Relaxed crystal structures

TlSbO3 (P-31c), relaxed in vdW-DF3-opt2:
{"group": "P-31c", "cell": {"a": 5.388, "c": 14.246}, "sites": [["Tl", "4f", "2/3", "1/3", 0.4348], ["Sb", "2a", 0, 0, 0.25], ["Sb", "2c", "1/3", "2/3", 0.25], ["O", "12i", 0.0494, 0.3333, 0.3291]]}

KSbO3 (R-3), relaxed in vdW-DF3-opt2:
{"group": "R-3", "cell": {"a": 5.439, "c": 18.175}, "sites": [["K", "6c", 0, 0, 0.1415], ["Sb", "6c", 0, 0, 0.3364], ["O", "18f", -0.0055, 0.3947, 0.0635]]}

CsSbO3 (R-3), relaxed in vdW-DF3-opt2:
{"group": "R-3", "cell": {"a": 5.523, "c": 21.295}, "sites": [["Cs", "6c", 0, 0, 0.1308], ["Sb", "6c", 0, 0, 0.3341], ["O", "18f", -0.0018, 0.4105, 0.0549]]}

CsAsO3 (R-3), relaxed in vdW-DF3-opt2:
{"group": "R-3", "cell": {"a": 4.99, "c": 26.062}, "sites": [["Cs", "6c", 0, 0, 0.1119], ["As", "6c", 0, 0, 0.3333], ["O", "18f", -0.0001, 0.3938, 0.0409]]}

InAsO3 (R-3), relaxed in vdW-DF3-opt2:
{"group": "R-3", "cell": {"a": 4.91, "c": 21.921}, "sites": [["In", "6c", 0, 0, 0.119], ["As", "6c", 0, 0, 0.3333], ["O", "18f", 0.0005, 0.3772, 0.0476]]}

BaGeO3 (R-3), relaxed in vdW-DF3-opt2:
{"group": "R-3", "cell": {"a": 5.342, "c": 17.206}, "sites": [["Ba", "6c", 0, 0, 0.1243], ["Ge", "6c", 0, 0, 0.3367], ["O", "18f", -0.0044, 0.4291, 0.0664]]}

SnGeO3 (R-3), relaxed in vdW-DF3-opt2:
{"group": "R-3", "cell": {"a": 4.986, "c": 21.071}, "sites": [["Sn", "6c", 0, 0, 0.1047], ["Ge", "6c", 0, 0, 0.3333], ["O", "18f", 0.0004, 0.366, 0.05]]}

BaTeO3 (P21/m), relaxed in vdW-DF3-opt2:
{"group": "P2_1/m", "cell": {"a": 4.576, "b": 5.946, "c": 7.258, "beta": 111}, "sites": [["Ba", "2e", 0.3493, 0.25, 0.6861], ["Te", "2e", 0.0732, 0.25, 0.1449], ["O", "2e", 0.4645, 0.25, 0.1082], ["O", "4f", 0.15, 0.0104, 0.3275]]}

PbSeO3 (P21/m), relaxed in vdW-DF3-opt2:
{"group": "P2_1/m", "cell": {"a": 4.52, "b": 5.547, "c": 6.852, "beta": 112.62}, "sites": [["Pb", "2e", 0.3392, 0.25, 0.697], ["Se", "2e", 0.0733, 0.25, 0.1572], ["O", "2e", 0.4243, 0.25, 0.1158], ["O", "4f", 0.1358, 0.0115, 0.3331]]}
